Relaxed structures from a DFT study of the etch step (*N)2(*NH)Si(OH) + HF(g) + HF(g) → (*N)2(*NH)SiF + HF(g) + H2O(g) (HF replacing OH, with a second HF as the proton's relay) on β-Si3N4(0001) with 6.0 OH and 6.0 NH per nm²

They can include metastable forms, forms that only their symmetry keeps from distorting, and reference structures, such as a clean host or a free molecule. Many lattices were held, and may come from another functional. Learned potentials proposed many of the starting structures, and made any amorphous part.

A slab (1 F, 35 H, 60 N, 8 O and 45 Si atoms), relaxed in r2SCAN+rVV10 with the first 60 atoms held:
149
Lattice="13.1581 0 0 -6.5791 11.3953 0 0 0 22.5" pbc="T T F"
H 10.907 0.976 6
H 6.859 1.361 6
H 1.971 1.461 6
H 4.328 4.775 6
H 0.28 5.159 6
H 8.55 5.26 6
H -2.251 8.573 6
H 6.859 8.958 6
H 1.971 9.058 6
H 4.546 1.866 6.36
H -0.657 2.727 6.36
H 9.269 3.005 6.359
H -2.033 5.664 6.36
H 5.922 6.525 6.36
H 2.689 6.803 6.359
H 4.546 9.463 6.36
H -0.657 10.323 6.36
H -3.89 10.602 6.359
N 8.772 0 7.197
Si 10.487 0.212 7.197
Si 7.731 1.379 7.197
Si 1.52 2.207 7.197
N -0.203 2.392 7.197
N 4.609 2.426 7.197
N 8.752 2.779 7.197
N 2.193 3.798 7.197
Si 3.908 4.011 7.197
Si 1.152 5.177 7.197
Si 8.099 6.006 7.197
N -1.97 6.225 7.197
N 6.376 6.191 7.197
N 2.173 6.577 7.197
N -4.386 7.597 7.197
Si -2.672 7.809 7.197
Si 7.731 8.975 7.197
Si 1.52 9.804 7.197
N -0.203 9.989 7.197
N 4.609 10.023 7.197
N -4.406 10.375 7.197
N 4.386 0 8.649
N 10.985 1.02 8.649
N 1.97 1.372 8.649
N 6.783 1.406 8.649
Si 5.059 1.591 8.649
Si -1.152 2.42 8.649
Si 9.251 3.586 8.649
N -2.193 3.799 8.649
N 4.406 4.818 8.649
N 0.203 5.205 8.649
N 8.549 5.171 8.649
Si -1.52 5.389 8.649
Si 5.427 6.218 8.649
Si 2.672 7.384 8.649
N 4.386 7.597 8.649
N -2.173 8.617 8.649
N 1.97 8.969 8.649
N 6.782 9.003 8.649
Si 5.059 9.188 8.649
Si -1.152 10.017 8.649
Si -3.908 11.183 8.649
N 8.772 0 10.119
Si 10.492 0.196 10.096
Si 7.743 1.393 10.097
Si 1.511 2.214 10.088
N -0.216 2.393 10.099
N 4.617 2.411 10.099
N 8.771 2.791 10.101
N 2.196 3.802 10.117
Si 3.917 3.998 10.095
Si 1.159 5.189 10.098
Si 8.086 6.006 10.101
N -1.961 6.211 10.099
N 6.359 6.192 10.097
N 2.182 6.59 10.102
N 8.771 7.594 10.111
Si -2.669 7.8 10.099
Si 7.738 8.983 10.097
Si 1.5 9.807 10.097
N -0.224 9.996 10.1
N 4.611 10.004 10.098
N -4.403 10.393 10.099
N 10.998 0.991 11.548
N 1.97 1.392 11.539
N 6.803 1.429 11.548
N 4.42 4.796 11.546
N -2.194 8.617 11.54
N 1.94 8.973 11.548
N 6.792 9.002 11.539
Si 5.084 1.585 11.559
Si -1.165 2.4 11.559
Si 9.251 3.608 11.567
N 0.22 5.206 11.557
N 8.525 5.173 11.55
Si -1.508 5.398 11.57
Si 5.423 6.208 11.563
Si 2.663 7.408 11.562
Si 5.079 9.181 11.56
Si -1.175 10.003 11.564
Si -3.918 11.193 11.566
N 4.383 0.008 11.663
N -2.182 3.796 11.664
N 4.382 7.594 11.663
N -1.999 6.291 12.925
N -4.457 10.348 12.941
Si 10.469 0.217 13.013
Si 7.736 1.359 13.014
Si 1.543 2.235 12.968
N -0.154 2.403 12.971
N 4.578 2.451 12.966
N 8.762 2.731 12.966
Si 3.906 4.026 13.009
Si 1.153 5.165 13.002
Si 8.133 6.015 13.027
N 6.417 6.213 12.969
N 2.179 6.535 12.977
Si -2.699 7.838 13.018
Si 7.722 8.96 13.014
Si 1.53 9.816 13.014
N -0.169 10.016 12.961
N 4.565 10.038 12.962
N 2.205 3.806 13.144
N 8.762 7.604 13.138
N 2.193 11.394 13.146
H 9.524 2.657 13.642
H -0.474 3.123 13.618
H 2.968 6.428 13.616
H 6.125 6.945 13.62
H 4.112 9.416 13.633
H -0.496 10.696 13.648
H 4.176 1.82 13.656
H -1.99 5.766 13.792
H -3.901 10.514 13.774
F 2.048 1.412 14.245
H 11.862 1.36 14.248
H 5.265 5.234 14.218
H 1.861 8.029 14.219
O 10.934 1.082 14.319
O 6.761 1.327 14.325
H 6.066 2.001 14.271
H 8.419 4.237 14.265
O 4.354 4.896 14.317
O 0.128 5.114 14.294
O 8.607 5.185 14.344
O -2.241 8.675 14.34
H -1.307 8.929 14.304
O 6.74 8.901 14.319
O 2.051 8.978 14.316
H 6.038 9.571 14.27
H 0.558 4.917 15.133
